Relaxed structures: In0.1875Ga0.8125Sb/Al0.8125Ga0.1875Sb on GaSb(001)

Each layer is strained to the substrate's lattice, and an alloy is one quasirandom cell.

A superlattice of the two layers (Al19Ga25In4Sb48), relaxed in r2SCAN:
96
Lattice="8.6394 0 0 0 8.6394 0 0 0 37.396" pbc="T T T"
Ga 4.323 4.322 0.761
Ga 8.637 4.324 0.808
Ga 4.324 8.636 0.763
In 8.637 8.638 0.812
Sb 2.189 4.324 2.324
Sb 6.451 4.321 2.329
Sb 6.365 0.001 2.409
Sb 2.275 8.637 2.404
Ga 2.224 2.18 3.892
Ga 6.418 2.18 3.898
Ga 2.224 6.461 3.897
Ga 6.418 6.461 3.898
Sb 0.003 2.161 5.314
Sb 0.001 6.48 5.316
Sb 4.32 2.174 5.525
Sb 4.32 6.467 5.527
In 0.001 0.001 7.056
Ga 4.32 0.001 7.074
In 0.001 4.32 7.055
Ga 4.32 4.32 7.067
Sb 2.245 0.001 8.71
Sb 6.396 0.001 8.709
Sb 2.259 4.32 8.687
Sb 6.382 4.32 8.686
Ga 2.211 2.176 10.226
Ga 6.429 2.176 10.226
Ga 2.211 6.465 10.226
Ga 6.43 6.465 10.226
Sb 0.001 2.242 11.682
Sb 0.001 6.398 11.683
Sb 4.32 2.159 11.828
Sb 4.32 6.481 11.829
In 0.001 0.001 13.329
Ga 0.001 4.32 13.311
Ga 4.32 0.001 13.364
Ga 4.32 4.32 13.355
Sb 2.152 4.319 14.877
Sb 6.488 4.32 14.875
Sb 2.241 0.001 14.972
Sb 6.398 0 14.971
Ga 2.176 2.186 16.457
Ga 6.464 2.186 16.453
Ga 2.176 6.453 16.453
Ga 6.464 6.453 16.452
Sb 4.323 2.19 18.011
Sb 8.636 2.162 17.975
Sb 4.32 6.448 18.007
Sb 0 6.478 17.969
Al 8.637 4.324 19.525
Al 4.322 8.636 19.532
Al 8.637 8.636 19.526
Ga 4.322 4.322 19.567
Sb 2.16 0 21.082
Sb 2.156 4.319 21.086
Sb 6.482 4.325 21.094
Sb 6.479 8.631 21.091
Al 2.16 2.162 22.64
Al 6.478 2.16 22.643
Al 2.16 6.478 22.636
Ga 6.476 6.475 22.641
Sb 0 2.159 24.192
Sb 4.319 2.164 24.196
Sb 4.324 6.475 24.189
Sb 8.633 6.48 24.184
Ga 4.321 4.322 25.738
Al 8.636 4.321 25.739
Al 4.323 8.638 25.745
Al 8.637 8.638 25.743
Sb 6.479 0 27.299
Sb 2.166 4.321 27.287
Sb 6.472 4.319 27.29
Sb 2.161 8.637 27.295
Al 2.163 2.162 28.848
Al 6.475 2.162 28.849
Al 2.164 6.477 28.847
Al 6.475 6.477 28.848
Sb 4.321 2.156 30.407
Sb 8.637 2.159 30.402
Sb 0 6.479 30.398
Sb 4.319 6.482 30.404
Ga 4.322 4.321 31.93
Al 8.638 4.322 31.952
Al 4.321 8.636 31.972
Al 8.637 8.636 31.962
Sb 2.155 0.001 33.522
Sb 2.183 4.319 33.477
Sb 6.456 4.322 33.484
Sb 6.483 8.631 33.53
Al 2.174 6.46 35.05
Al 2.176 2.179 35.055
Al 6.463 2.176 35.058
Ga 6.46 6.456 35.053
Sb 4.319 2.159 36.628
Sb 0 2.254 36.572
Sb 8.63 6.389 36.563
Sb 4.325 6.479 36.619
